Relaxed point defects in Pr2VAsO8 (I-4m2)

Each is one defect in a periodic cell, named by the atoms that it adds and removes. Nearby atoms may have rearranged, and its site needn't be the most stable one. Unless it was free, the lattice is the bulk crystal's, which may come from another functional.

O in place of one As atom (As3O33Pr8V4, charge -2, atomic moments summing to 0.9 μB), loosely relaxed in r2SCAN:
48
Lattice="0 7.3803 -6.4912 7.3803 0 -6.4912 -7.3803 0 -6.4912" pbc="T T T"
O 0.069 6.109 -17.118
As 0.054 3.737 -14.624
Pr -3.734 7.35 -14.597
Pr 3.673 7.371 -14.599
O -3.633 5.009 -14.041
O 0.063 2.432 -13.548
O 0.069 5.054 -13.533
V -3.621 3.67 -12.971
Pr -0.044 7.35 -12.954
O -2.403 7.336 -12.437
O 2.346 7.357 -12.429
O 2.393 3.745 -12.068
O -2.334 3.708 -11.825
As -3.706 7.354 -11.355
As 3.662 7.371 -11.356
Pr 0.124 3.709 -11.245
O -0.096 1.342 -10.861
O -0.095 6.109 -10.817
O -3.722 1.294 -10.271
O 3.691 1.273 -10.273
O -3.721 6.044 -10.273
O 3.692 6.072 -10.274
Pr 3.662 3.673 -9.753
V -0.023 0.109 -9.671
Pr -3.694 3.649 -9.742
O 1.505 3.682 -9.506
O -6.005 3.754 -9.211
O 6.124 3.769 -9.201
O -1.304 3.383 -9.046
O -1.373 0 -8.596
O 1.302 0.172 -8.552
O -0.315 2.599 -8.429
O -3.581 5.009 -7.657
O -3.679 2.33 -7.622
O 3.794 2.342 -7.568
O -0.53 2.365 -7.079
O -0.018 5.211 -6.744
V -3.614 3.682 -6.549
Pr -0.024 7.33 -6.472
O 4.955 0.008 -5.95
O -5.007 0.01 -5.941
O 2.422 3.605 -5.41
O -2.384 3.652 -5.36
Pr 0.003 3.87 -5.064
O -0.003 1.364 -4.407
V -0.031 0.079 -3.26
O -1.361 0.124 -2.177
O 1.312 0.075 -2.195

O in place of one As atom (As3O33Pr8V4, charge -4, atomic moments summing to 0.9 μB), loosely relaxed in r2SCAN:
48
Lattice="0 7.3803 -6.4912 7.3803 0 -6.4912 -7.3803 0 -6.4912" pbc="T T T"
O -0.001 6.025 -17.169
V 0.001 7.376 -16.177
O -1.351 7.363 -15.11
O 1.349 7.353 -15.106
As 0.002 3.689 -14.609
O -3.706 5.116 -14.162
O 3.737 5.113 -14.163
O -0.007 5.028 -13.556
O 0.009 2.388 -13.526
Pr -0.002 7.299 -12.972
O 2.381 7.32 -12.476
O -2.385 7.353 -12.476
O -2.356 3.816 -12.072
O 2.36 3.828 -12.077
O -4.961 3.805 -11.908
O 4.964 3.775 -11.904
Pr 0.002 3.656 -11.029
O 0.014 1.246 -10.837
O -0.016 6.111 -10.823
O -3.792 1.347 -10.333
O 3.753 1.348 -10.33
O -3.714 6.14 -10.296
O 3.74 6.14 -10.298
Pr -3.63 3.742 -9.806
Pr 3.635 3.744 -9.805
O -1.539 3.506 -9.458
O 1.539 3.573 -9.455
O -6.057 3.704 -9.185
O 6.066 3.69 -9.189
Pr -3.694 0.075 -8.149
Pr 3.692 0.074 -8.147
O -3.709 2.395 -7.611
O 3.699 2.396 -7.611
O -0.687 2.217 -6.947
O 0.705 2.21 -6.928
O -0.013 5.226 -6.77
V -3.669 3.777 -6.578
V 3.675 3.78 -6.578
Pr -0.002 7.333 -6.472
O -4.982 0.074 -5.977
O 4.979 0.101 -5.974
Pr 0.002 3.803 -5.131
As -3.68 0.041 -4.903
As 3.675 0.039 -4.903
O 0.002 1.338 -4.348
V -0.005 0.052 -3.242
O -1.348 0.08 -2.17
O 1.342 0.062 -2.175

Pr in place of one O atom (As4O31Pr9V4, charge +1), loosely relaxed in r2SCAN:
48
Lattice="0 7.3803 -6.4912 7.3803 0 -6.4912 -7.3803 0 -6.4912" pbc="T T T"
O 0.21 6.044 -17.502
V 0.094 7.317 -16.3
O -1.24 7.207 -15.239
As -0.001 3.759 -14.582
O -3.509 5.059 -14.087
O 3.672 5.056 -14.111
O -0.001 2.432 -13.523
O -0.002 5.024 -13.463
V -3.545 3.566 -12.969
V 3.68 3.744 -12.991
Pr -0.002 7.337 -12.958
Pr -5.287 5.629 -12.684
O 4.844 7.379 -12.465
O 2.372 3.694 -11.877
O 4.993 3.753 -11.885
O -2.306 3.648 -11.776
Pr 0.028 3.693 -11.306
O 0.021 1.315 -10.849
O 0.138 6.002 -10.747
O -3.896 6.188 -10.606
O -3.735 1.349 -10.301
O 3.562 6.13 -10.298
O 3.972 1.423 -10.202
Pr -3.71 3.74 -9.737
Pr 3.686 3.76 -9.7
V 0.162 7.27 -9.609
O -1.342 3.649 -9.175
O 6.073 3.734 -9.171
O -6.083 3.77 -9.175
O 1.293 3.68 -9.082
O 1.359 0.017 -8.671
O -1.299 7.324 -8.694
O 1.356 7.173 -8.272
Pr 3.667 0.025 -8.23
Pr -3.47 0.096 -8.224
As -0.069 3.611 -8.072
O 3.712 2.331 -7.678
O -3.695 2.413 -7.595
O -0.098 2.299 -7.006
O -0.079 4.926 -6.967
Pr 6.997 0.21 -6.511
O 2.294 0.059 -6.018
O -2.284 0.194 -5.971
O 2.344 3.486 -5.357
As -3.735 0.381 -5.028
As 3.539 0.046 -4.896
Pr -0.085 3.486 -4.79
O 0.244 1.23 -4.169

Pr in place of one O atom (As4O31Pr9V4, charge +3), loosely relaxed in r2SCAN:
48
Lattice="0 7.3803 -6.4912 7.3803 0 -6.4912 -7.3803 0 -6.4912" pbc="T T T"
O 0.228 6.094 -17.533
V 0.073 7.345 -16.295
O -1.256 7.171 -15.246
Pr 3.647 7.316 -14.737
As 0.03 3.814 -14.608
O 3.647 5.027 -14.123
O -3.598 4.945 -13.935
O 0.042 2.483 -13.553
O 0.047 5.056 -13.469
V 3.671 3.73 -12.999
Pr -0.019 7.34 -12.943
Pr -5.411 5.749 -12.657
O 4.809 7.252 -12.461
O 2.385 3.663 -11.87
O 4.969 3.752 -11.876
O -2.25 3.507 -11.827
Pr 0.088 3.731 -11.298
O -0.06 1.349 -10.813
O 0.164 6.021 -10.714
O -3.917 6.164 -10.624
O -3.737 1.358 -10.351
O 3.487 6.134 -10.256
O 4.013 1.408 -10.176
Pr -3.683 3.746 -9.734
Pr 3.681 3.745 -9.729
V 0.189 7.272 -9.571
O -6.086 3.808 -9.252
O -1.324 3.693 -9.179
O 6.06 3.811 -9.156
O 1.324 3.64 -9.044
O 1.34 0.075 -8.696
O -1.283 7.314 -8.698
Pr -3.473 0.18 -8.261
O 1.374 7.18 -8.199
As -0.063 3.601 -8.063
O 3.965 2.238 -7.632
O -3.7 2.419 -7.628
O -0.14 2.288 -6.997
O -0.06 4.897 -6.923
Pr 6.889 0.347 -6.502
V 3.911 3.47 -6.5
O 2.279 0.089 -6.045
O -2.332 0.155 -6.005
O 2.445 3.581 -5.517
As -3.731 0.388 -5.007
As 3.502 0.012 -4.902
Pr -0.178 3.449 -4.781
O 0.265 1.234 -4.13

Pr in place of one O atom (As4O31Pr9V4, charge +5), loosely relaxed in r2SCAN:
48
Lattice="0 7.3803 -6.4912 7.3803 0 -6.4912 -7.3803 0 -6.4912" pbc="T T T"
O -0.155 6.179 -17.33
Pr 1.308 6.066 -15.494
As -0.199 3.581 -14.612
Pr -3.529 7.311 -14.435
O 3.304 5.116 -14.157
O 0.004 5.055 -13.694
O -0.148 2.344 -13.494
Pr -7.037 7.331 -13.061
V 3.531 3.748 -13.027
O -2.269 7.187 -12.24
O 5.207 7.128 -12.147
O 4.856 3.881 -11.96
O 2.255 3.57 -11.915
O -2.431 3.724 -11.88
Pr -0.058 3.825 -11.363
As 3.672 7.209 -11.318
As -3.603 7.367 -11.219
O -0.159 1.382 -10.901
O 0.339 6.154 -10.833
V -1.17 0.203 -10.37
O -3.04 1.053 -10.216
O 3.529 6.011 -10.168
O 3.868 1.249 -10.108
O -3.904 6.099 -10.083
Pr -3.629 3.535 -9.745
Pr 3.543 3.632 -9.723
O 1.223 3.543 -9.243
O 5.931 3.646 -9.233
O -6.234 3.78 -9.238
O -1.355 3.809 -9.206
O -0.964 0.017 -8.668
O -0.987 7.274 -8.579
As -0.041 3.692 -8.135
Pr 4.251 0.106 -7.971
O -3.684 2.393 -7.595
O 3.553 4.989 -7.553
O 3.654 2.323 -7.533
O 0.085 5.001 -7.058
O -0.133 2.379 -7.046
V 3.593 3.673 -6.453
Pr -0.052 0.166 -6.285
O 2.509 0.104 -6.001
O -4.862 0.077 -5.838
O 2.311 3.639 -5.296
Pr -0.18 3.699 -4.972
O 0.062 1.391 -4.28
V 0.289 0.06 -3.223
O 1.619 0.215 -2.158

Pr in place of one O atom (As4O31Pr9V4, charge +2, atomic moments summing to 0.9 μB), loosely relaxed in r2SCAN:
48
Lattice="0 7.3803 -6.4912 7.3803 0 -6.4912 -7.3803 0 -6.4912" pbc="T T T"
O 0.233 6.082 -17.525
V 0.08 7.334 -16.303
O -1.247 7.165 -15.249
Pr 3.646 7.35 -14.755
As 0.018 3.788 -14.588
O 3.644 5.037 -14.108
O -3.595 5.023 -14.035
O 0.008 2.458 -13.53
O 0.044 5.04 -13.458
V -3.463 3.485 -12.98
V 3.678 3.73 -12.991
Pr -0.022 7.336 -12.955
Pr -5.325 5.667 -12.663
O 4.823 7.283 -12.474
O 2.38 3.656 -11.873
O 4.991 3.768 -11.884
O -2.26 3.617 -11.764
Pr 0.06 3.715 -11.287
O -0.064 1.334 -10.823
O 0.157 6.019 -10.732
O -3.905 6.188 -10.605
O -3.713 1.348 -10.339
O 3.496 6.129 -10.287
O 4.031 1.413 -10.205
Pr 3.688 3.746 -9.712
Pr -3.699 3.752 -9.743
V 0.168 7.27 -9.589
O -1.336 3.694 -9.159
O -6.081 3.778 -9.205
O 6.07 3.788 -9.156
O 1.308 3.652 -9.052
O 1.338 0.075 -8.693
O -1.29 7.303 -8.688
Pr -3.469 0.134 -8.26
O 1.362 7.188 -8.25
As -0.067 3.609 -8.057
O 3.841 2.264 -7.685
O -3.685 2.41 -7.613
O -0.132 2.3 -6.986
O -0.048 4.916 -6.933
Pr 6.95 0.278 -6.495
O -2.328 0.148 -6.011
O 2.283 0.094 -6.042
O 2.381 3.57 -5.417
As -3.737 0.385 -5.021
As 3.516 0.025 -4.909
Pr -0.125 3.471 -4.764
O 0.238 1.227 -4.151

Pr in place of one O atom (As4O31Pr9V4, charge +4, atomic moments summing to 0.9 μB), loosely relaxed in r2SCAN:
48
Lattice="0 7.3803 -6.4912 7.3803 0 -6.4912 -7.3803 0 -6.4912" pbc="T T T"
O -0.101 6.12 -17.373
Pr 1.179 6.164 -15.552
O -0.974 7.309 -15.101
As -0.151 3.584 -14.616
Pr -3.489 7.315 -14.45
O 3.366 5.101 -14.131
O 0.038 5.035 -13.67
O -0.108 2.337 -13.511
V 3.561 3.741 -13.014
Pr -7.061 7.32 -13.035
O -2.286 7.188 -12.212
O 5.169 7.155 -12.166
O 2.28 3.579 -11.901
O -2.42 3.739 -11.868
O 4.883 3.846 -11.937
Pr -0.043 3.798 -11.371
As 3.646 7.254 -11.312
As -3.633 7.372 -11.213
O -0.165 1.415 -10.938
O 0.307 6.145 -10.826
V -1.206 0.242 -10.414
O -3.138 1.105 -10.199
O 3.556 6.02 -10.185
O 3.827 1.253 -10.097
O -3.948 6.108 -10.081
Pr -3.649 3.563 -9.728
Pr 3.574 3.642 -9.717
O 1.241 3.541 -9.242
O 5.961 3.651 -9.223
O -6.201 3.803 -9.241
O -1.35 3.803 -9.209
O -1.011 7.288 -8.571
As -0.034 3.681 -8.143
Pr 4.222 0.064 -7.968
O -3.671 2.389 -7.589
O 3.568 4.982 -7.553
O 3.684 2.312 -7.527
O 0.089 4.996 -7.077
O -0.114 2.378 -7.044
V 3.618 3.664 -6.452
Pr -0.088 0.151 -6.303
O 2.471 0.097 -6.001
O -4.864 0.087 -5.86
O 2.327 3.618 -5.31
Pr -0.15 3.718 -4.966
O 0.073 1.391 -4.27
V 0.274 0.055 -3.217
O 1.613 0.178 -2.162

Pr in place of one V atom (As4O32Pr9V3, charge -2), loosely relaxed in r2SCAN:
48
Lattice="0 7.3803 -6.4912 7.3803 0 -6.4912 -7.3803 0 -6.4912" pbc="T T T"
O -0.007 5.874 -17.821
As -0.001 3.775 -14.744
O 0 2.415 -13.769
O -0.003 5.029 -13.605
O -5.03 7.378 -12.363
O 2.413 7.378 -12.196
O -2.389 3.837 -11.889
O 2.387 3.842 -11.888
Pr -0.001 3.671 -11.521
O 0.001 1.509 -11.33
O 0.001 6.034 -10.795
O -3.538 1.318 -10.156
O 3.532 1.316 -10.156
O -3.846 6.063 -10.156
O 3.847 6.064 -10.155
Pr -0.003 0.001 -9.737
Pr -3.69 3.691 -9.737
Pr 3.688 3.689 -9.737
O -1.318 3.536 -9.319
O 1.316 3.536 -9.32
O -6.064 3.845 -9.32
O 6.062 3.844 -9.32
As -0.001 3.606 -8.252
O -1.51 0.003 -8.144
O 1.505 0.002 -8.145
Pr -3.673 0.001 -7.951
Pr 3.669 0 -7.953
O -3.839 2.387 -7.586
O 3.837 2.388 -7.587
O -3.542 4.994 -7.587
O 3.54 4.994 -7.588
O 0 4.968 -7.279
O -0.001 2.354 -7.113
V -3.691 3.691 -6.492
V 3.688 3.691 -6.493
Pr -0.002 0.002 -6.397
O 5.026 0.002 -5.871
O -2.415 0 -5.705
O -2.389 3.54 -5.396
O 2.386 3.545 -5.397
Pr -0.001 3.713 -5.032
As -3.776 -0.001 -4.733
As 3.774 0 -4.731
O -0.003 1.35 -4.304
V -0.002 0.002 -3.249
O -1.348 0.006 -2.193
O 1.345 0 -2.194
Pr -0.002 0.001 -0.097

Pr in place of one As atom (As3O32Pr9V4, charge -2), relaxed in r2SCAN:
48
Lattice="0 7.3803 -6.4912 7.3803 0 -6.4912 -7.3803 0 -6.4912" pbc="T T T"
Pr 0.001 7.372 -19.322
O -0.003 6.084 -17.039
As -0.001 3.687 -14.609
Pr -3.69 7.379 -14.605
Pr 3.691 7.379 -14.606
O -0.003 2.348 -13.575
O 0.001 5.028 -13.577
O -2.395 7.26 -12.435
O 2.395 7.262 -12.436
O -2.396 3.69 -12.175
O 2.397 3.691 -12.173
Pr 0.001 3.689 -11.462
As -3.69 7.378 -11.358
As 3.69 7.378 -11.359
O -0.002 1.347 -10.766
O 0.008 6.029 -10.765
O -3.805 1.294 -10.284
O 3.809 1.295 -10.284
O -3.809 6.083 -10.283
O 3.805 6.083 -10.283
Pr -3.685 3.688 -9.893
Pr 3.685 3.689 -9.893
O -1.509 3.695 -9.703
O 1.508 3.68 -9.7
V -0.001 0.087 -9.596
V 0.001 7.289 -9.596
O 6.039 3.684 -9.15
O -6.04 3.688 -9.149
O -1.336 0.146 -8.516
O 1.337 0.139 -8.519
O -1.336 7.234 -8.519
O 1.337 7.24 -8.517
Pr -0.002 3.688 -8.118
O -3.545 2.352 -7.713
O 3.55 2.352 -7.712
O -3.547 5.026 -7.713
O 3.546 5.026 -7.714
V -3.6 3.69 -6.635
V 3.6 3.69 -6.635
O 0.007 2.179 -6.532
O 0.001 5.195 -6.532
Pr 0 0.002 -6.338
O -4.985 0.116 -5.944
O 4.986 0.113 -5.945
O -2.34 3.688 -5.466
O 2.342 3.691 -5.464
Pr 0.001 3.688 -4.77
O -0.003 1.292 -4.059

Pr in place of one As atom (As3O32Pr9V4, charge -1, atomic moments summing to 0.9 μB), loosely relaxed in r2SCAN:
48
Lattice="0 7.3803 -6.4912 7.3803 0 -6.4912 -7.3803 0 -6.4912" pbc="T T T"
O -0.014 6.076 -17.097
As -0.075 3.723 -14.606
Pr -3.663 7.359 -14.603
O -0.03 2.373 -13.582
O -0.033 5.052 -13.567
Pr 0.026 0.076 -12.851
O 2.403 7.242 -12.445
O -2.373 7.275 -12.431
O -2.381 3.701 -12.111
O 2.424 3.698 -12.099
Pr 0.094 3.684 -11.48
As 3.694 7.362 -11.356
O 0.077 1.334 -10.799
O 0.016 6.017 -10.77
O -3.823 1.281 -10.281
O 3.816 1.296 -10.273
O -3.787 6.072 -10.288
O 3.798 6.063 -10.277
O -1.577 3.486 -9.858
Pr -3.83 3.67 -9.861
Pr 3.584 3.684 -9.829
V 0.026 0.071 -9.627
V 0.016 7.288 -9.623
O 1.36 3.712 -9.516
O 5.992 3.698 -9.171
O -6.096 3.695 -9.133
O 1.356 0.059 -8.543
O -1.312 0.154 -8.549
O -1.302 7.147 -8.516
O 1.349 7.28 -8.544
Pr 3.702 0 -8.111
Pr -0.332 3.908 -8.115
O 3.621 2.345 -7.68
O -3.515 2.357 -7.69
O -3.442 4.997 -7.716
O 3.58 5.01 -7.675
O 0.003 2.288 -6.684
V -3.584 3.685 -6.604
V 3.623 3.675 -6.596
O 0.215 5.218 -6.493
Pr 0.011 0.07 -6.383
O -4.965 0.135 -5.951
O 5.003 0.089 -5.933
O -2.311 3.701 -5.472
O 2.358 3.64 -5.421
As -3.674 0 -4.866
Pr 0.009 3.635 -4.768
O -0.021 1.281 -4.121

V in place of one O atom (As4O31Pr8V5, charge +1, atomic moments summing to 1.8 μB), loosely relaxed in r2SCAN:
48
Lattice="0 7.3803 -6.4912 7.3803 0 -6.4912 -7.3803 0 -6.4912" pbc="T T T"
O 0.194 5.919 -17.112
V 1.605 5.569 -15.666
O -1.311 7.243 -14.911
As -0.164 3.734 -14.542
Pr -3.671 7.34 -14.52
O 3.23 5.011 -14.217
O -0.103 2.351 -13.509
V 3.516 3.74 -13.011
Pr -7.332 7.338 -12.951
O 5.055 7.241 -12.362
O 2.435 7.343 -12.361
O -2.385 7.207 -12.286
O 4.872 3.881 -11.984
O 2.247 3.639 -11.872
O -2.402 3.742 -11.869
Pr -0.07 3.555 -11.28
As 3.739 7.276 -11.285
As -3.74 7.353 -11.286
O 0.014 1.27 -10.875
O 0.071 5.979 -10.866
O -3.564 1.214 -10.217
O 3.723 1.278 -10.216
O -3.983 6.041 -10.18
O 3.704 6.002 -10.179
Pr -3.671 3.501 -9.758
Pr 3.619 3.66 -9.715
V 0.033 7.273 -9.708
V -0.058 0.066 -9.609
O 5.968 3.484 -9.236
O -6.148 3.555 -9.224
O 1.25 3.584 -9.148
O -1.363 3.669 -9.134
O -1.295 7.22 -8.622
O 1.353 7.307 -8.62
O 1.384 0.055 -8.429
As -0.044 3.66 -8.056
Pr 3.795 0.077 -8.003
O 3.583 4.997 -7.563
O -3.715 2.365 -7.534
O 3.665 2.372 -7.54
O -0.11 2.348 -6.975
O -0.007 4.961 -6.978
V 3.625 3.694 -6.457
Pr 0.032 0.066 -6.372
O -4.997 0.038 -5.922
O 2.32 3.617 -5.35
Pr -0.121 3.618 -4.83
O 0 1.242 -4.287

V in place of one O atom (As4O31Pr8V5, charge +3, atomic moments summing to 1.8 μB), loosely relaxed in r2SCAN:
48
Lattice="0 7.3803 -6.4912 7.3803 0 -6.4912 -7.3803 0 -6.4912" pbc="T T T"
O -0.004 6.054 -17.35
O 1.364 7.228 -15.175
Pr -3.572 7.319 -14.737
Pr 3.703 7.376 -14.671
As 0.094 3.605 -14.544
O -3.694 5.002 -14.085
O -0.038 4.928 -13.494
O 0.375 2.325 -13.389
Pr 0.009 7.337 -12.999
V 3.702 3.786 -12.905
O -2.378 7.222 -12.532
O 2.384 7.279 -12.515
V 2.127 1.792 -12.108
O -2.418 3.586 -11.913
O 2.324 3.756 -11.785
O 5.006 3.783 -11.848
As -3.814 7.066 -11.606
As 3.651 7.368 -11.403
Pr -0.158 3.803 -11.267
O 0.516 1.299 -11.068
O 3.394 1.345 -10.75
O 0.035 6.072 -10.817
O -3.757 1.29 -10.307
O -3.544 6.057 -10.255
O 3.746 6.05 -10.327
V 0.133 0.021 -9.825
Pr -3.717 3.671 -9.797
Pr 3.708 3.718 -9.662
O 1.265 3.629 -9.201
O -6.019 3.696 -9.173
O 6.122 3.447 -9.069
O -1.377 3.51 -9.132
O -1.235 0.198 -8.831
O 1.353 7.326 -8.548
As -0.019 3.575 -8.092
O 3.592 2.347 -7.637
O -3.628 4.954 -7.63
O -3.991 2.186 -7.119
O 0.019 2.305 -6.976
O -0.066 4.901 -7.029
Pr -0.196 7.184 -6.603
V 3.643 3.652 -6.515
O 4.964 0.05 -5.993
O 2.349 3.749 -5.403
Pr 0.019 3.628 -4.826
O 0.147 1.296 -4.352
V 0.079 0.013 -3.238
O -1.311 0.08 -2.206

V in place of one O atom (As4O31Pr8V5, charge +5), loosely relaxed in r2SCAN:
48
Lattice="0 7.3803 -6.4912 7.3803 0 -6.4912 -7.3803 0 -6.4912" pbc="T T T"
O 0.664 6.08 -17.606
O -1.181 7.2 -15.32
Pr -3.561 7.352 -14.785
Pr 3.765 7.285 -14.651
As -0.06 3.816 -14.585
O 3.514 4.947 -14.131
O -0.125 2.489 -13.525
O 0.001 5.079 -13.462
O -4.112 5.191 -13.447
V 3.569 3.657 -12.996
O 5.019 7.23 -12.488
O 2.29 3.523 -11.878
O 4.883 3.726 -11.908
V -5.257 5.436 -11.934
O -2.417 3.529 -11.842
As 3.696 7.324 -11.426
Pr -0.004 3.76 -11.302
O 0.04 1.312 -10.862
O 0.204 6.067 -10.855
O -4.116 5.895 -10.751
O -3.592 1.264 -10.348
O 3.887 1.256 -10.26
O 3.633 6.027 -10.327
V 0.181 0.007 -9.804
Pr 3.604 3.676 -9.82
V 0.117 7.34 -9.738
Pr -3.676 3.519 -9.585
O -6.171 3.748 -9.23
O 1.346 3.69 -9.145
O 5.937 3.905 -9.107
O -1.282 3.932 -9.031
O 1.425 0.183 -8.696
O -1.277 7.269 -8.713
As 0.082 3.775 -8.024
O -3.743 2.272 -7.553
O 3.796 2.398 -7.637
O -0.04 2.444 -6.983
O 0.406 5.032 -6.828
Pr 7.223 0.218 -6.642
Pr 0.075 0.031 -6.502
V 3.709 3.525 -6.427
O -2.384 0.104 -6.057
O 2.445 0.098 -6.055
O 2.262 3.66 -5.265
As -3.798 0.448 -5.211
Pr -0.288 3.496 -4.759
O 0.06 1.28 -4.339
O 1.387 0.034 -2.058

V in place of one O atom (As4O31Pr8V5, charge -1, atomic moments summing to 1.8 μB), loosely relaxed in r2SCAN:
48
Lattice="0 7.3803 -6.4912 7.3803 0 -6.4912 -7.3803 0 -6.4912" pbc="T T T"
O 0.164 6.046 -17.456
V -0.074 7.259 -16.239
O -1.366 7.067 -15.117
Pr -3.65 7.318 -14.714
As -0.156 3.451 -14.625
O 3.608 5.141 -14.229
O 0.043 4.823 -13.49
V -3.639 3.688 -13.008
V 3.861 3.959 -12.991
Pr -0.064 7.182 -13.002
Pr 7.171 7.221 -13.007
O 0.969 1.813 -12.725
O -2.407 7.218 -12.487
O 4.883 7.372 -12.528
V 2.65 2.001 -12.353
O -2.338 3.65 -11.805
O -4.968 3.723 -11.834
O 2.483 3.828 -11.754
As -3.885 7.087 -11.601
Pr -0.055 3.627 -11.333
O 0.014 5.984 -10.798
O -0.394 1.234 -10.688
O 3.45 1.315 -10.667
O 3.606 6.107 -10.363
O -3.732 1.309 -10.305
O -3.603 6.075 -10.254
Pr -3.758 3.698 -9.746
Pr 3.781 3.774 -9.709
V -0.009 7.329 -9.725
O 6.093 4.008 -9.38
O 1.286 3.523 -9.213
O -6.096 3.603 -9.177
O -1.354 3.636 -9.124
O 1.259 0.042 -8.679
O -1.376 7.365 -8.66
O 1.282 7.339 -8.565
Pr 3.599 0.091 -8.244
As 0.001 3.554 -8.103
O 3.825 2.386 -7.747
O 3.616 5.057 -7.677
O -3.648 2.312 -7.418
O 0.073 4.899 -7.061
O -0.037 2.254 -7.014
O 2.301 0.07 -6.019
O -2.217 3.896 -5.419
As 3.594 0.043 -4.937
Pr 0.116 3.631 -4.837
O -0.016 1.238 -4.354

V in place of one O atom (As4O31Pr8V5, charge -3, atomic moments summing to 3.5 μB), loosely relaxed in r2SCAN:
48
Lattice="0 7.3803 -6.4912 7.3803 0 -6.4912 -7.3803 0 -6.4912" pbc="T T T"
O 0.325 6.003 -17.371
V 0.095 7.222 -16.149
O -1.219 7.026 -15.06
As -0.387 3.552 -14.672
Pr -3.503 7.261 -14.733
O 3.574 5.081 -14.208
O -0.06 4.864 -13.473
O 0.308 1.997 -12.9
Pr -0.004 7.201 -12.88
Pr 7.195 7.155 -12.889
O -2.38 7.296 -12.502
O 4.93 7.328 -12.452
O 2.385 3.414 -11.903
O -2.407 3.692 -11.769
Pr -0.078 3.656 -11.319
O 0.257 6.012 -10.755
O -0.23 1.217 -10.556
O 3.508 6.069 -10.406
O -3.848 6.231 -10.434
O -3.696 1.296 -10.305
O 4.071 1.372 -10.274
Pr 3.698 3.691 -9.78
Pr -3.844 3.771 -9.8
V 0.207 7.368 -9.589
O 5.982 4.253 -9.492
O 1.263 3.471 -9.196
O -6.213 3.605 -9.121
O -1.382 3.689 -9.129
O 1.408 0.04 -8.584
O -1.215 7.169 -8.532
Pr 3.794 0.065 -8.24
As -0.038 3.53 -8.106
O -3.64 2.303 -7.736
O 3.846 2.384 -7.718
O 3.518 5.036 -7.702
O -0.115 2.212 -7.046
O 0.099 4.834 -7.028
V -5.244 1.783 -6.609
V -3.583 3.766 -6.586
V 3.69 3.698 -6.518
O 2.361 0.126 -6.074
O -2.29 3.745 -5.466
O 2.334 3.658 -5.356
As -3.775 0.228 -5.014
As 3.589 0.038 -4.936
Pr 0.036 3.572 -4.831
O 0.106 1.255 -4.332
O 1.461 0.244 -1.705

V in place of one O atom (As4O31Pr8V5, charge +2, atomic moments summing to 2.7 μB), loosely relaxed in r2SCAN:
48
Lattice="0 7.3803 -6.4912 7.3803 0 -6.4912 -7.3803 0 -6.4912" pbc="T T T"
O 0.216 5.906 -16.976
V 1.633 5.517 -15.575
O -1.324 7.351 -14.976
As -0.132 3.742 -14.552
Pr -3.711 7.329 -14.527
O 3.181 5.01 -14.227
O -3.743 4.987 -14.061
O -0.086 2.386 -13.491
V 3.523 3.726 -13.019
O 5.043 7.221 -12.36
O 2.408 7.336 -12.388
O -2.423 7.183 -12.289
O 4.887 3.879 -12.004
O 2.272 3.592 -11.867
O -2.371 3.723 -11.868
Pr -0.041 3.595 -11.273
As -3.781 7.328 -11.288
As 3.708 7.263 -11.3
O 0.054 6.001 -10.877
O -0.064 1.262 -10.831
O -3.608 1.195 -10.227
O 3.689 1.245 -10.209
O -4.033 6.018 -10.163
O 3.667 5.992 -10.19
Pr -3.619 3.469 -9.769
Pr 3.655 3.646 -9.723
V 0.02 7.291 -9.721
V -0.045 0.057 -9.613
O -6.101 3.546 -9.236
O 6.013 3.48 -9.245
O 1.272 3.608 -9.144
O -1.329 3.711 -9.125
O -1.298 7.245 -8.622
O 1.327 7.336 -8.624
O 1.351 0.007 -8.466
Pr 3.815 0.08 -7.994
As -0.014 3.694 -8.044
O -3.695 2.356 -7.537
O 3.679 2.364 -7.546
O -0.067 2.36 -6.984
O 0.018 4.993 -6.959
Pr -7.365 0.002 -6.489
V 3.655 3.689 -6.458
Pr -0.018 0.075 -6.364
O -5.048 0.014 -5.913
O 2.346 3.634 -5.354
Pr -0.1 3.613 -4.852
O -0.02 1.259 -4.303

V in place of one O atom (As4O31Pr8V5, charge +4, atomic moments summing to 0.9 μB), loosely relaxed in r2SCAN:
48
Lattice="0 7.3803 -6.4912 7.3803 0 -6.4912 -7.3803 0 -6.4912" pbc="T T T"
O 0 6.061 -17.34
O 1.373 7.235 -15.184
Pr -3.573 7.33 -14.768
As 0.118 3.605 -14.53
O -3.683 5.007 -14.074
O -0.029 4.912 -13.468
O 0.47 2.323 -13.358
Pr 0.011 7.339 -12.995
V 3.749 3.796 -12.919
O -2.418 7.22 -12.538
O 2.384 7.257 -12.53
V 2.097 1.919 -12.085
O -2.427 3.57 -11.91
O 2.308 3.742 -11.8
O 5.013 3.761 -11.83
As -3.861 6.891 -11.695
As 3.645 7.366 -11.417
Pr -0.207 3.841 -11.233
O 0.544 1.307 -11.097
O 3.224 1.358 -10.866
O 0.036 6.086 -10.814
O -3.767 1.287 -10.321
O 3.743 6.045 -10.341
O -3.521 6.064 -10.253
V 0.14 0.031 -9.825
Pr -3.717 3.651 -9.799
Pr 3.718 3.755 -9.63
O 1.264 3.625 -9.206
O -6.002 3.711 -9.16
O -1.384 3.495 -9.104
O 6.135 3.417 -9.032
O -1.227 0.205 -8.831
O 1.355 7.335 -8.536
Pr 3.71 0 -8.171
As -0.011 3.563 -8.081
O 3.576 2.352 -7.651
O -3.559 4.956 -7.63
O -4.031 2.204 -7.103
O 0.033 2.298 -6.962
O -0.061 4.889 -7.019
Pr -0.201 7.158 -6.6
V 3.638 3.644 -6.514
O 4.961 0.052 -5.999
O 2.353 3.768 -5.398
Pr 0.035 3.628 -4.812
O 0.158 1.304 -4.351
V 0.085 0.027 -3.233
O -1.307 0.096 -2.204
